Relaxed structures from a DFT study of these cases:
- 1-octanethiol adsorbed on amorphous Al2O3 with 7.2 OH per nm²
- the reaction OctSH → C8H17S* + H* (by S-H scission; OctSH = 1-octanethiol) on amorphous Al2O3 with 7.2 OH per nm²
- the reaction OH* + OctSH → C8H17S* + H2O (OctSH = 1-octanethiol) on amorphous Al2O3 with 7.2 OH per nm²

They can include metastable forms and reference structures, such as a clean host or a free molecule. Learned potentials proposed many of the starting structures, and made any amorphous part.

A slab (Al72C8H46O122S), relaxed in r2SCAN+rVV10 with the first 104 atoms held:
249
Lattice="14.9465 0 0 -0.4733 14.8365 0 0 0 35" pbc="T T F"
H 10.179 3.767 6
H 2.469 11.185 6
H 1.038 0.044 6.198
H 8.275 7.462 6.198
H 3.041 3.541 6.731
H 10.277 10.959 6.731
O 0.355 0.411 6.761
O 10.582 3.503 6.828
O 7.592 7.829 6.761
O 2.872 10.921 6.828
H 12.92 3.476 7.071
H 5.21 10.894 7.071
O 3.419 3.941 7.52
O 10.655 11.36 7.52
H 5.532 0.909 7.611
H 12.769 8.327 7.611
O 12.959 4.206 7.703
H 6.51 6.627 7.696
O 5.249 11.624 7.703
H 13.746 14.045 7.696
O 0.908 3.279 7.923
O 9.609 5.759 7.856
O 8.144 10.697 7.923
O 1.899 13.177 7.856
O 2.869 1.349 8.008
O 5.553 1.782 8.013
O 10.106 8.767 8.008
O 12.79 9.2 8.013
O 9.796 0.95 8.106
Al 0.861 1.464 8.097
Al 9.611 2.621 8.104
O 7.967 3.343 8.13
Al 11.228 4.802 8.081
O 2.086 8.368 8.106
Al 8.097 8.882 8.097
Al 1.901 10.039 8.104
O 0.257 10.761 8.13
Al 3.518 12.22 8.081
O 6.422 5.827 8.281
O 13.659 13.245 8.281
Al 8.092 5.105 8.485
Al 0.382 12.523 8.485
Al 4.02 2.601 8.626
O 11.853 6.381 8.639
Al 11.257 10.019 8.626
O 4.143 13.8 8.639
O 14.058 1.818 8.656
O 6.348 9.236 8.656
Al 2.06 4.405 8.78
Al 10.14 7.227 8.85
Al 9.296 11.824 8.78
Al 2.43 14.646 8.85
Al 14.329 3.702 8.858
Al 6.62 11.12 8.858
O 3.364 5.818 9.201
O 10.6 13.236 9.201
Al 6.812 2.434 9.336
O 10.482 3.667 9.326
Al 14.048 9.853 9.336
O 2.772 11.086 9.326
Al 10.332 0.011 9.432
O 1.192 0.202 9.424
Al 2.622 7.429 9.432
O 8.428 7.62 9.424
O 5.396 3.583 9.509
O 0.506 5.039 9.528
Al 5.085 5.312 9.5
O 12.633 11.001 9.509
O 7.743 12.458 9.528
Al 12.322 12.73 9.5
O 2.82 3.28 9.972
O 10.057 10.698 9.972
Al 12.64 7.015 10.114
Al 4.93 14.433 10.114
O 6.635 0.832 10.174
Al 13.199 1.684 10.16
O 8.344 5.219 10.245
O 13.872 8.251 10.174
Al 5.489 9.102 10.16
O 0.634 12.638 10.245
O 11.574 0.961 10.329
O 3.864 8.38 10.329
O 13.266 3.426 10.36
O 5.556 10.844 10.36
O 3.74 0.205 10.503
O 10.977 7.623 10.503
O 8.234 2.634 10.619
O 0.524 10.052 10.619
Al 7.493 6.852 10.739
O 1.411 7.275 10.674
Al -0.216 14.27 10.739
O 8.648 14.694 10.674
Al 9.451 3.925 10.782
Al 1.741 11.344 10.782
O 5.783 6.028 10.955
O 13.02 13.446 10.955
O 13.334 5.786 11.122
O 5.624 13.205 11.122
Al 0.322 5.853 11.183
Al 7.559 13.271 11.183
O 14.385 0.993 11.252
O 6.675 8.411 11.252
Al 7.978 1.094 11.604
Al 0.268 8.512 11.604
Al 2.656 3.55 11.641
Al 9.898 10.97 11.641
Al 12.514 4.324 11.698
Al 4.801 11.75 11.697
O 10.712 4.486 11.934
O 2.996 11.883 11.951
Al 2.938 0.407 12.088
Al 11.033 0.936 12.094
Al 10.172 7.827 12.082
Al 3.337 8.338 12.083
O 1.124 4.376 12.194
O 8.611 6.941 12.217
O 8.36 11.787 12.194
O 0.91 14.347 12.211
O 3.999 4.335 12.495
O 11.241 11.751 12.497
O 9.536 1.692 12.623
O 2.823 2.096 12.577
O 12.364 2.062 12.643
O 0.145 6.923 12.623
O 1.839 9.12 12.57
O 10.058 9.514 12.574
O 7.368 14.331 12.613
O 6.614 1.685 12.745
Al 5.173 5.75 12.682
O 4.653 9.461 12.666
Al 12.42 13.171 12.686
O 13.867 9.115 12.766
Al 13.946 1.243 12.895
Al 6.244 8.654 12.898
O 3.715 6.92 13.063
O 10.973 14.342 13.054
O 11.367 7.181 13.18
O 3.661 14.595 13.183
O 6.637 4.772 13.302
O 13.877 12.186 13.329
O 12.715 4.56 13.503
O 6.216 7.065 13.531
O 4.992 11.947 13.508
O 13.471 14.489 13.534
Al 7.801 6.28 13.704
Al 0.109 13.712 13.713
Al 5.42 0.779 13.774
Al 6.642 3.108 13.791
Al 10.844 4.9 13.782
Al 12.66 8.195 13.77
Al 13.879 10.527 13.835
Al 3.129 12.295 13.804
Al 0.68 3.844 13.876
Al 7.921 11.252 13.873
O 14.481 2.516 13.956
Al 3.668 3.421 14.039
O 6.789 9.907 13.98
Al 10.907 10.842 14.039
O 9.112 5.18 14.33
Al 0.342 6.877 14.329
Al 1.771 9.475 14.314
O 1.4 12.586 14.343
Al 7.581 14.282 14.31
Al 9.511 2.057 14.426
Al 12.554 2.815 14.438
O 5.064 2.448 14.49
O 10.813 3.219 14.476
O 12.291 9.855 14.505
Al 4.836 10.209 14.455
O 3.083 10.6 14.531
H 8.688 4.248 14.629
H 0.981 11.677 14.66
O 8.068 2.959 14.755
O 2.053 3.118 14.787
O 0.112 5.205 14.813
O 0.364 10.346 14.8
O 9.294 10.524 14.784
O 7.34 12.609 14.805
O 1.335 0.049 14.923
O 9.504 0.282 14.867
O 3.96 5.074 14.898
Al 3.504 6.975 14.936
O 13.624 7.22 14.917
O 1.791 7.753 14.884
O 11.193 12.487 14.899
Al 10.749 14.39 14.927
O 5.92 14.631 14.909
O 8.503 7.441 14.962
O 12.291 1.12 15.146
Al 13.16 5.441 15.097
Al 5.456 12.852 15.091
O 4.594 8.52 15.18
O 11.384 5.77 15.345
O 3.679 13.17 15.346
Al 8.73 9.053 15.643
Al 1.532 1.64 15.66
Al 9.837 6.486 15.843
O 13.105 3.798 15.936
H 4.004 5.018 15.869
O 5.395 11.204 15.931
H 11.273 12.442 15.869
Al 2.152 13.936 15.863
H 12.614 1.016 16.05
H 4.984 8.391 16.054
H 13.905 3.409 16.346
H 6.2 10.808 16.329
O 3.037 0.879 16.373
O 10.206 8.273 16.398
O 3.604 6.642 16.687
O 10.889 14.072 16.678
O 0.337 2.189 16.791
H 10.983 8.63 16.828
O 7.512 9.585 16.774
H 7.461 2.107 17.022
H 3.585 1.147 17.111
O 9.249 5.626 17.224
S 9.825 2.323 17.34
H 9.655 3.672 17.318
H 3.109 7.177 17.305
O 1.449 13.282 17.285
H 8.039 14.646 17.334
H 10.518 14.693 17.306
H 6.055 0.092 17.532
H 0.142 1.648 17.558
H 1.615 12.38 17.554
H 8.489 5.929 17.719
H 7.684 9.547 17.715
H 3.146 10.675 17.713
C 8.135 1.863 17.846
H 4.234 12.837 17.825
H 6.706 12.682 17.984
C 8.082 0.378 18.168
C 6.189 14.724 18.424
H 5.432 10.665 18.572
H 7.858 2.458 18.719
H 4.034 8.529 18.719
C 6.133 13.234 18.744
C 3.307 10.569 18.794
C 4.716 12.681 18.796
H 2.274 8.655 18.886
H 8.713 0.167 19.038
C 4.653 11.196 19.133
H 6.212 0.456 19.247
C 3.226 9.1 19.185
H 2.508 11.129 19.294
H 4.119 13.249 19.52
H 6.648 13.045 19.694
H 4.879 11.043 20.196
H 3.322 8.972 20.265

A slab (Al72C8H46O122S), relaxed in r2SCAN+rVV10 with the first 104 atoms held:
249
Lattice="14.9465 0 0 -0.4733 14.8365 0 0 0 35" pbc="T T F"
H 10.179 3.767 6
H 2.469 11.185 6
H 1.038 0.044 6.198
H 8.275 7.462 6.198
H 3.041 3.541 6.731
H 10.277 10.959 6.731
O 0.355 0.411 6.761
O 10.582 3.503 6.828
O 7.592 7.829 6.761
O 2.872 10.921 6.828
H 12.92 3.476 7.071
H 5.21 10.894 7.071
O 3.419 3.941 7.52
O 10.655 11.36 7.52
H 5.532 0.909 7.611
H 12.769 8.327 7.611
O 12.959 4.206 7.703
H 6.51 6.627 7.696
O 5.249 11.624 7.703
H 13.746 14.045 7.696
O 0.908 3.279 7.923
O 9.609 5.759 7.856
O 8.144 10.697 7.923
O 1.899 13.177 7.856
O 2.869 1.349 8.008
O 5.553 1.782 8.013
O 10.106 8.767 8.008
O 12.79 9.2 8.013
O 9.796 0.95 8.106
Al 0.861 1.464 8.097
Al 9.611 2.621 8.104
O 7.967 3.343 8.13
Al 11.228 4.802 8.081
O 2.086 8.368 8.106
Al 8.097 8.882 8.097
Al 1.901 10.039 8.104
O 0.257 10.761 8.13
Al 3.518 12.22 8.081
O 6.422 5.827 8.281
O 13.659 13.245 8.281
Al 8.092 5.105 8.485
Al 0.382 12.523 8.485
Al 4.02 2.601 8.626
O 11.853 6.381 8.639
Al 11.257 10.019 8.626
O 4.143 13.8 8.639
O 14.058 1.818 8.656
O 6.348 9.236 8.656
Al 2.06 4.405 8.78
Al 10.14 7.227 8.85
Al 9.296 11.824 8.78
Al 2.43 14.646 8.85
Al 14.329 3.702 8.858
Al 6.62 11.12 8.858
O 3.364 5.818 9.201
O 10.6 13.236 9.201
Al 6.812 2.434 9.336
O 10.482 3.667 9.326
Al 14.048 9.853 9.336
O 2.772 11.086 9.326
Al 10.332 0.011 9.432
O 1.192 0.202 9.424
Al 2.622 7.429 9.432
O 8.428 7.62 9.424
O 5.396 3.583 9.509
O 0.506 5.039 9.528
Al 5.085 5.312 9.5
O 12.633 11.001 9.509
O 7.743 12.458 9.528
Al 12.322 12.73 9.5
O 2.82 3.28 9.972
O 10.057 10.698 9.972
Al 12.64 7.015 10.114
Al 4.93 14.433 10.114
O 6.635 0.832 10.174
Al 13.199 1.684 10.16
O 8.344 5.219 10.245
O 13.872 8.251 10.174
Al 5.489 9.102 10.16
O 0.634 12.638 10.245
O 11.574 0.961 10.329
O 3.864 8.38 10.329
O 13.266 3.426 10.36
O 5.556 10.844 10.36
O 3.74 0.205 10.503
O 10.977 7.623 10.503
O 8.234 2.634 10.619
O 0.524 10.052 10.619
Al 7.493 6.852 10.739
O 1.411 7.275 10.674
Al -0.216 14.27 10.739
O 8.648 14.694 10.674
Al 9.451 3.925 10.782
Al 1.741 11.344 10.782
O 5.783 6.028 10.955
O 13.02 13.446 10.955
O 13.334 5.786 11.122
O 5.624 13.205 11.122
Al 0.322 5.853 11.183
Al 7.559 13.271 11.183
O 14.385 0.993 11.252
O 6.675 8.411 11.252
Al 7.978 1.094 11.604
Al 0.268 8.512 11.604
Al 2.661 3.556 11.644
Al 9.904 10.971 11.645
Al 12.512 4.333 11.702
Al 4.803 11.747 11.698
O 10.707 4.46 11.954
O 2.998 11.882 11.952
Al 2.938 0.415 12.086
Al 11.046 0.913 12.085
Al 10.176 7.829 12.089
Al 3.342 8.337 12.084
O 1.125 4.375 12.194
O 8.619 6.934 12.21
O 8.368 11.798 12.193
O 0.905 14.357 12.223
O 4.003 4.34 12.508
O 11.243 11.758 12.514
O 9.55 1.704 12.563
O 2.813 2.099 12.571
O 0.146 6.922 12.618
O 1.843 9.119 12.568
O 10.055 9.518 12.579
O 7.374 14.339 12.612
O 12.359 2.021 12.682
Al 5.188 5.753 12.688
O 4.655 9.459 12.666
Al 12.426 13.171 12.693
O 6.64 1.696 12.774
O 13.871 9.114 12.767
Al 13.96 1.237 12.894
Al 6.251 8.66 12.898
O 3.725 6.919 13.066
O 10.953 14.333 13.074
O 11.377 7.19 13.182
O 3.665 14.617 13.18
O 6.646 4.774 13.322
O 13.883 12.19 13.333
O 12.701 4.527 13.51
O 6.235 7.07 13.533
O 4.997 11.947 13.506
O 13.467 14.488 13.54
Al 7.825 6.295 13.713
Al 0.11 13.713 13.727
Al 5.418 0.793 13.784
Al 6.646 3.117 13.831
Al 10.846 4.863 13.814
Al 12.659 8.202 13.783
Al 13.888 10.527 13.83
Al 3.132 12.283 13.806
Al 0.685 3.83 13.876
Al 7.927 11.261 13.872
O 14.485 2.503 13.955
O 6.783 9.931 13.959
Al 3.671 3.438 14.056
Al 10.917 10.854 14.059
Al 9.476 2.067 14.304
O 9.116 5.169 14.341
Al 0.339 6.871 14.321
Al 1.778 9.472 14.312
O 1.406 12.586 14.341
Al 7.563 14.302 14.312
O 5.063 2.458 14.499
Al 12.556 2.771 14.468
O 10.8 3.171 14.538
O 12.305 9.871 14.505
Al 4.85 10.209 14.459
O 3.091 10.596 14.535
H 8.691 4.261 14.661
H 0.989 11.679 14.66
O 8.077 2.945 14.797
O 2.06 3.113 14.787
O 0.112 5.197 14.8
O 0.372 10.346 14.795
O 9.3 10.549 14.796
O 7.351 12.626 14.802
O 9.472 0.347 14.859
O 3.953 5.087 14.922
Al 3.501 6.981 14.936
O 13.625 7.209 14.909
O 8.572 7.47 14.923
O 1.784 7.749 14.879
O 11.221 12.51 14.933
Al 10.709 14.402 14.935
O 5.911 14.636 14.915
O 1.311 0.029 14.983
Al 13.169 5.425 15.103
Al 5.462 12.852 15.086
O 12.292 1.067 15.228
O 4.597 8.516 15.175
O 11.394 5.748 15.349
O 3.694 13.174 15.326
Al 1.524 1.649 15.686
Al 8.778 9.06 15.661
O 13.121 3.773 15.929
H 3.988 5.039 15.895
Al 9.87 6.519 15.865
O 5.409 11.21 15.94
H 11.198 12.438 15.903
Al 2.189 13.948 15.872
H 4.861 8.413 16.099
H 12.533 1.059 16.17
H 13.944 3.403 16.326
H 6.214 10.82 16.343
O 3.046 0.891 16.369
O 10.28 8.298 16.366
O 3.588 6.702 16.702
O 10.572 14.091 16.707
O 0.36 2.279 16.789
O 7.585 9.617 16.793
H 13.509 13.838 16.833
H 13.892 11.335 16.852
H 14.272 8.723 16.979
H 3.608 1.177 17.089
H 10.831 8.563 17.105
H 9.721 14.31 17.089
O 9.168 5.868 17.286
H 14.626 6.076 17.33
H 2.953 7.128 17.277
O 1.64 13.197 17.318
H 14.779 1.721 17.381
H 7.367 9.056 17.539
H 2.013 12.34 17.53
H 9.339 4.969 17.562
H 12.168 9.869 17.743
H 12.473 7.225 17.804
C 13.765 11.28 17.94
C 13.584 13.788 17.924
C 13.993 8.745 18.038
H 12.086 0.214 18.064
H 11.937 12.431 18.148
H -0.299 13.846 18.162
C 13.108 9.956 18.308
H 12.735 4.71 18.393
C 14.289 6.227 18.366
C 13.348 7.424 18.438
H -0.167 11.311 18.351
C 12.99 12.492 18.446
S 13.298 0.452 18.626
H -0.021 8.869 18.603
H 14.337 4.096 18.796
C 13.666 4.949 18.911
H 0.257 6.457 18.925
H 12.826 9.968 19.368
H 12.964 7.504 19.463
H 12.999 12.504 19.541
H 13.438 5.06 19.974

A slab (Al72C8H44O121S), relaxed in r2SCAN+rVV10 with the first 104 atoms held:
246
Lattice="14.9465 0 0 -0.4733 14.8365 0 0 0 35" pbc="T T F"
H 10.179 3.767 6
H 2.469 11.185 6
H 1.038 0.044 6.198
H 8.275 7.462 6.198
H 3.041 3.541 6.731
H 10.277 10.959 6.731
O 0.355 0.411 6.761
O 10.582 3.503 6.828
O 7.592 7.829 6.761
O 2.872 10.921 6.828
H 12.92 3.476 7.071
H 5.21 10.894 7.071
O 3.419 3.941 7.52
O 10.655 11.36 7.52
H 5.532 0.909 7.611
H 12.769 8.327 7.611
O 12.959 4.206 7.703
H 6.51 6.627 7.696
O 5.249 11.624 7.703
H 13.746 14.045 7.696
O 0.908 3.279 7.923
O 9.609 5.759 7.856
O 8.144 10.697 7.923
O 1.899 13.177 7.856
O 2.869 1.349 8.008
O 5.553 1.782 8.013
O 10.106 8.767 8.008
O 12.79 9.2 8.013
O 9.796 0.95 8.106
Al 0.861 1.464 8.097
Al 9.611 2.621 8.104
O 7.967 3.343 8.13
Al 11.228 4.802 8.081
O 2.086 8.368 8.106
Al 8.097 8.882 8.097
Al 1.901 10.039 8.104
O 0.257 10.761 8.13
Al 3.518 12.22 8.081
O 6.422 5.827 8.281
O 13.659 13.245 8.281
Al 8.092 5.105 8.485
Al 0.382 12.523 8.485
Al 4.02 2.601 8.626
O 11.853 6.381 8.639
Al 11.257 10.019 8.626
O 4.143 13.8 8.639
O 14.058 1.818 8.656
O 6.348 9.236 8.656
Al 2.06 4.405 8.78
Al 10.14 7.227 8.85
Al 9.296 11.824 8.78
Al 2.43 14.646 8.85
Al 14.329 3.702 8.858
Al 6.62 11.12 8.858
O 3.364 5.818 9.201
O 10.6 13.236 9.201
Al 6.812 2.434 9.336
O 10.482 3.667 9.326
Al 14.048 9.853 9.336
O 2.772 11.086 9.326
Al 10.332 0.011 9.432
O 1.192 0.202 9.424
Al 2.622 7.429 9.432
O 8.428 7.62 9.424
O 5.396 3.583 9.509
O 0.506 5.039 9.528
Al 5.085 5.312 9.5
O 12.633 11.001 9.509
O 7.743 12.458 9.528
Al 12.322 12.73 9.5
O 2.82 3.28 9.972
O 10.057 10.698 9.972
Al 12.64 7.015 10.114
Al 4.93 14.433 10.114
O 6.635 0.832 10.174
Al 13.199 1.684 10.16
O 8.344 5.219 10.245
O 13.872 8.251 10.174
Al 5.489 9.102 10.16
O 0.634 12.638 10.245
O 11.574 0.961 10.329
O 3.864 8.38 10.329
O 13.266 3.426 10.36
O 5.556 10.844 10.36
O 3.74 0.205 10.503
O 10.977 7.623 10.503
O 8.234 2.634 10.619
O 0.524 10.052 10.619
Al 7.493 6.852 10.739
O 1.411 7.275 10.674
Al -0.216 14.27 10.739
O 8.648 14.694 10.674
Al 9.451 3.925 10.782
Al 1.741 11.344 10.782
O 5.783 6.028 10.955
O 13.02 13.446 10.955
O 13.334 5.786 11.122
O 5.624 13.205 11.122
Al 0.322 5.853 11.183
Al 7.559 13.271 11.183
O 14.385 0.993 11.252
O 6.675 8.411 11.252
Al 7.978 1.094 11.604
Al 0.268 8.512 11.604
Al 2.659 3.553 11.644
Al 9.899 10.969 11.642
Al 12.515 4.329 11.705
Al 4.801 11.746 11.7
O 10.709 4.465 11.952
O 2.994 11.882 11.956
Al 2.939 0.412 12.086
Al 11.05 0.919 12.082
Al 10.174 7.827 12.086
Al 3.339 8.34 12.085
O 1.121 4.379 12.186
O 8.617 6.933 12.211
O 8.363 11.793 12.191
O 0.908 14.349 12.219
O 3.999 4.345 12.504
O 11.241 11.753 12.501
O 9.551 1.701 12.567
O 2.811 2.097 12.572
O 0.149 6.92 12.62
O 1.84 9.12 12.572
O 10.055 9.515 12.576
O 7.382 14.339 12.619
O 12.365 2.041 12.663
Al 5.186 5.757 12.69
O 4.653 9.464 12.664
Al 12.42 13.167 12.688
O 6.641 1.697 12.772
O 13.871 9.111 12.766
Al 13.959 1.237 12.897
Al 6.247 8.662 12.897
O 3.724 6.925 13.07
O 10.958 14.335 13.061
O 11.37 7.181 13.179
O 3.667 14.619 13.183
O 6.65 4.777 13.319
O 13.883 12.185 13.323
O 12.709 4.533 13.518
O 6.232 7.073 13.535
O 4.991 11.95 13.509
O 13.465 14.482 13.531
Al 7.821 6.297 13.713
Al 0.103 13.7 13.715
Al 5.419 0.799 13.788
Al 6.654 3.119 13.826
Al 10.849 4.88 13.806
Al 12.656 8.198 13.775
Al 13.884 10.525 13.831
Al 3.125 12.274 13.811
Al 0.675 3.851 13.864
Al 7.923 11.261 13.871
O 14.5 2.5 13.961
O 6.778 9.932 13.963
Al 10.911 10.85 14.047
Al 3.677 3.451 14.054
Al 9.487 2.062 14.309
O 9.115 5.176 14.348
Al 0.335 6.876 14.325
Al 1.773 9.473 14.317
Al 7.577 14.303 14.323
O 1.402 12.588 14.363
O 5.07 2.471 14.495
Al 12.553 2.791 14.45
O 10.798 3.184 14.527
O 12.298 9.865 14.497
Al 4.85 10.212 14.463
O 3.091 10.592 14.536
H 8.697 4.262 14.658
H 0.98 11.671 14.683
O 8.084 2.941 14.796
O 2.054 3.147 14.77
O 0.107 5.202 14.814
O 0.37 10.355 14.794
O 9.296 10.544 14.788
O 7.348 12.626 14.8
O 9.497 0.339 14.879
O 3.976 5.096 14.919
Al 3.502 6.986 14.944
O 13.62 7.215 14.905
O 8.566 7.472 14.927
O 1.783 7.752 14.884
O 11.209 12.501 14.906
Al 10.738 14.397 14.931
O 5.915 14.64 14.918
O 1.299 0.035 14.957
Al 13.168 5.433 15.14
Al 5.463 12.857 15.08
O 12.303 1.094 15.168
O 4.6 8.522 15.182
O 11.389 5.751 15.346
O 3.686 13.171 15.333
Al 1.544 1.657 15.628
Al 8.778 9.062 15.66
Al 2.179 13.968 15.838
O 13.109 3.755 15.932
H 4.028 5.04 15.89
Al 9.864 6.517 15.861
O 5.408 11.22 15.941
H 11.257 12.45 15.878
H 12.608 0.992 16.078
H 4.929 8.404 16.082
O 3.128 0.938 16.202
H 6.211 10.833 16.349
H 13.909 3.375 16.35
O 10.281 8.298 16.362
O 3.585 6.68 16.701
O 10.821 14.088 16.689
O 0.394 2.198 16.808
O 7.584 9.616 16.793
H 3.714 1.239 16.897
H 10.889 8.587 17.043
H 14.281 5.677 17.324
O 9.192 5.876 17.303
H 3.053 7.199 17.305
H 13.84 8.157 17.297
H 10.247 14.564 17.287
H 9.274 4.949 17.52
H 12.528 6.021 17.542
H 0.253 1.655 17.586
H 7.432 9.103 17.588
H 2.892 10.76 17.79
H 3.905 13.109 17.794
S 1.47 13.226 17.804
C 13.525 6.138 17.974
H 0.9 9.634 18.018
H 1.046 7.188 18.206
C 13.886 7.591 18.234
C 3.13 12.765 18.48
C 3.244 11.264 18.696
C 0.329 7.728 18.84
H 4.302 10.995 18.807
H 13.537 5.545 18.892
H 13.153 8.042 18.913
C 0.766 9.174 19.005
H 2.841 8.726 19.431
H 3.254 13.3 19.424
H -0.04 9.741 19.485
H 0.35 7.222 19.813
C 2.027 9.338 19.844
C 2.466 10.796 19.924
H 1.571 11.418 20.038
H 1.833 8.944 20.847
H 3.077 10.968 20.815

A slab (Al72C8H44O121S), relaxed in r2SCAN+rVV10 with the first 104 atoms held:
246
Lattice="14.9465 0 0 -0.4733 14.8365 0 0 0 35" pbc="T T F"
H 10.179 3.767 6
H 2.469 11.185 6
H 1.038 0.044 6.198
H 8.275 7.462 6.198
H 3.041 3.541 6.731
H 10.277 10.959 6.731
O 0.355 0.411 6.761
O 10.582 3.503 6.828
O 7.592 7.829 6.761
O 2.872 10.921 6.828
H 12.92 3.476 7.071
H 5.21 10.894 7.071
O 3.419 3.941 7.52
O 10.655 11.36 7.52
H 5.532 0.909 7.611
H 12.769 8.327 7.611
O 12.959 4.206 7.703
H 6.51 6.627 7.696
O 5.249 11.624 7.703
H 13.746 14.045 7.696
O 0.908 3.279 7.923
O 9.609 5.759 7.856
O 8.144 10.697 7.923
O 1.899 13.177 7.856
O 2.869 1.349 8.008
O 5.553 1.782 8.013
O 10.106 8.767 8.008
O 12.79 9.2 8.013
O 9.796 0.95 8.106
Al 0.861 1.464 8.097
Al 9.611 2.621 8.104
O 7.967 3.343 8.13
Al 11.228 4.802 8.081
O 2.086 8.368 8.106
Al 8.097 8.882 8.097
Al 1.901 10.039 8.104
O 0.257 10.761 8.13
Al 3.518 12.22 8.081
O 6.422 5.827 8.281
O 13.659 13.245 8.281
Al 8.092 5.105 8.485
Al 0.382 12.523 8.485
Al 4.02 2.601 8.626
O 11.853 6.381 8.639
Al 11.257 10.019 8.626
O 4.143 13.8 8.639
O 14.058 1.818 8.656
O 6.348 9.236 8.656
Al 2.06 4.405 8.78
Al 10.14 7.227 8.85
Al 9.296 11.824 8.78
Al 2.43 14.646 8.85
Al 14.329 3.702 8.858
Al 6.62 11.12 8.858
O 3.364 5.818 9.201
O 10.6 13.236 9.201
Al 6.812 2.434 9.336
O 10.482 3.667 9.326
Al 14.048 9.853 9.336
O 2.772 11.086 9.326
Al 10.332 0.011 9.432
O 1.192 0.202 9.424
Al 2.622 7.429 9.432
O 8.428 7.62 9.424
O 5.396 3.583 9.509
O 0.506 5.039 9.528
Al 5.085 5.312 9.5
O 12.633 11.001 9.509
O 7.743 12.458 9.528
Al 12.322 12.73 9.5
O 2.82 3.28 9.972
O 10.057 10.698 9.972
Al 12.64 7.015 10.114
Al 4.93 14.433 10.114
O 6.635 0.832 10.174
Al 13.199 1.684 10.16
O 8.344 5.219 10.245
O 13.872 8.251 10.174
Al 5.489 9.102 10.16
O 0.634 12.638 10.245
O 11.574 0.961 10.329
O 3.864 8.38 10.329
O 13.266 3.426 10.36
O 5.556 10.844 10.36
O 3.74 0.205 10.503
O 10.977 7.623 10.503
O 8.234 2.634 10.619
O 0.524 10.052 10.619
Al 7.493 6.852 10.739
O 1.411 7.275 10.674
Al -0.216 14.27 10.739
O 8.648 14.694 10.674
Al 9.451 3.925 10.782
Al 1.741 11.344 10.782
O 5.783 6.028 10.955
O 13.02 13.446 10.955
O 13.334 5.786 11.122
O 5.624 13.205 11.122
Al 0.322 5.853 11.183
Al 7.559 13.271 11.183
O 14.385 0.993 11.252
O 6.675 8.411 11.252
Al 7.978 1.094 11.604
Al 0.268 8.512 11.604
Al 2.661 3.552 11.644
Al 9.896 10.968 11.642
Al 12.513 4.329 11.704
Al 4.803 11.746 11.699
O 3 11.883 11.948
O 10.708 4.465 11.952
Al 2.938 0.41 12.087
Al 11.05 0.92 12.082
Al 10.174 7.826 12.087
Al 3.341 8.338 12.084
O 1.124 4.377 12.191
O 8.617 6.932 12.212
O 8.361 11.794 12.191
O 0.906 14.353 12.215
O 4 4.341 12.507
O 11.236 11.755 12.501
O 9.551 1.701 12.568
O 2.817 2.096 12.574
O 0.148 6.92 12.621
O 1.843 9.121 12.568
O 10.052 9.514 12.575
O 7.382 14.339 12.62
O 12.365 2.044 12.662
Al 5.186 5.753 12.69
O 4.655 9.462 12.666
Al 12.419 13.167 12.688
O 6.636 1.695 12.77
O 13.87 9.111 12.766
Al 13.959 1.238 12.897
Al 6.249 8.66 12.897
O 3.725 6.922 13.068
O 10.957 14.337 13.062
O 11.372 7.183 13.182
O 3.664 14.606 13.184
O 6.644 4.772 13.325
O 13.879 12.186 13.32
O 12.706 4.535 13.515
O 6.233 7.071 13.534
O 4.994 11.954 13.51
O 13.465 14.484 13.531
Al 7.821 6.294 13.715
Al 0.102 13.701 13.711
Al 5.418 0.79 13.783
Al 6.649 3.113 13.831
Al 10.845 4.878 13.808
Al 12.655 8.202 13.78
Al 13.884 10.527 13.83
Al 3.132 12.289 13.8
Al 0.679 3.849 13.871
Al 7.921 11.263 13.871
O 14.498 2.502 13.961
O 6.779 9.93 13.962
Al 10.911 10.853 14.048
Al 3.673 3.442 14.055
Al 9.485 2.061 14.311
O 9.113 5.171 14.343
Al 0.334 6.881 14.327
Al 1.777 9.478 14.313
O 1.407 12.585 14.324
Al 7.577 14.301 14.324
Al 12.554 2.793 14.449
O 5.062 2.457 14.498
O 10.798 3.182 14.529
O 12.298 9.869 14.497
Al 4.849 10.211 14.458
O 3.093 10.601 14.533
H 8.695 4.261 14.659
H 0.987 11.679 14.659
O 8.079 2.933 14.797
O 2.053 3.129 14.783
O 0.109 5.205 14.815
O 0.372 10.354 14.787
O 9.294 10.546 14.785
O 7.347 12.625 14.804
O 1.31 0.035 14.944
O 9.497 0.337 14.879
O 3.961 5.089 14.921
Al 3.497 6.984 14.939
O 13.621 7.219 14.913
O 8.568 7.468 14.929
O 1.783 7.755 14.879
O 11.212 12.504 14.906
Al 10.74 14.399 14.933
O 5.914 14.636 14.916
Al 13.167 5.438 15.125
Al 5.461 12.857 15.089
O 12.305 1.097 15.168
O 4.593 8.52 15.18
O 11.388 5.749 15.35
O 3.681 13.171 15.344
Al 1.525 1.647 15.642
Al 8.772 9.064 15.653
O 13.116 3.766 15.925
H 3.998 5.037 15.893
Al 9.868 6.524 15.867
O 5.407 11.213 15.94
H 11.269 12.452 15.877
Al 2.158 13.94 15.853
H 12.624 0.988 16.073
H 4.886 8.414 16.094
O 3.051 0.896 16.319
H 13.913 3.381 16.344
H 6.21 10.824 16.348
O 10.28 8.309 16.357
O 3.569 6.689 16.701
O 10.825 14.09 16.69
O 0.347 2.192 16.795
O 7.579 9.618 16.788
H 3.62 1.177 17.036
H 10.875 8.608 17.044
H 3.176 11.575 17.145
O 9.176 5.883 17.299
H 2.977 7.169 17.279
H 1.221 10.045 17.29
H 10.252 14.566 17.289
H 13.871 5.732 17.522
H 0.205 1.689 17.599
H 9.328 4.978 17.565
H 7.415 9.094 17.574
H 12.435 6.752 17.655
S 1.295 13.017 17.668
H 0.235 7.903 17.896
H 11.839 4.363 18.041
C 2.483 11.638 17.981
C 13.111 6.108 18.228
C 1.781 10.307 18.194
H 13.77 8.859 18.291
H 2.561 9.541 18.329
C 14.52 8.184 18.726
C 12.334 4.942 18.82
H 3.053 11.903 18.876
H 0.004 10.956 19.2
C 13.834 6.942 19.277
H 13 4.274 19.371
C 0.857 10.302 19.405
H 11.574 5.307 19.514
H 14.573 6.312 19.786
C 0.36 8.92 19.806
H 13.114 7.242 20.047
H 1.21 8.297 20.111
H 1.388 10.75 20.254
H -0.276 9.017 20.694
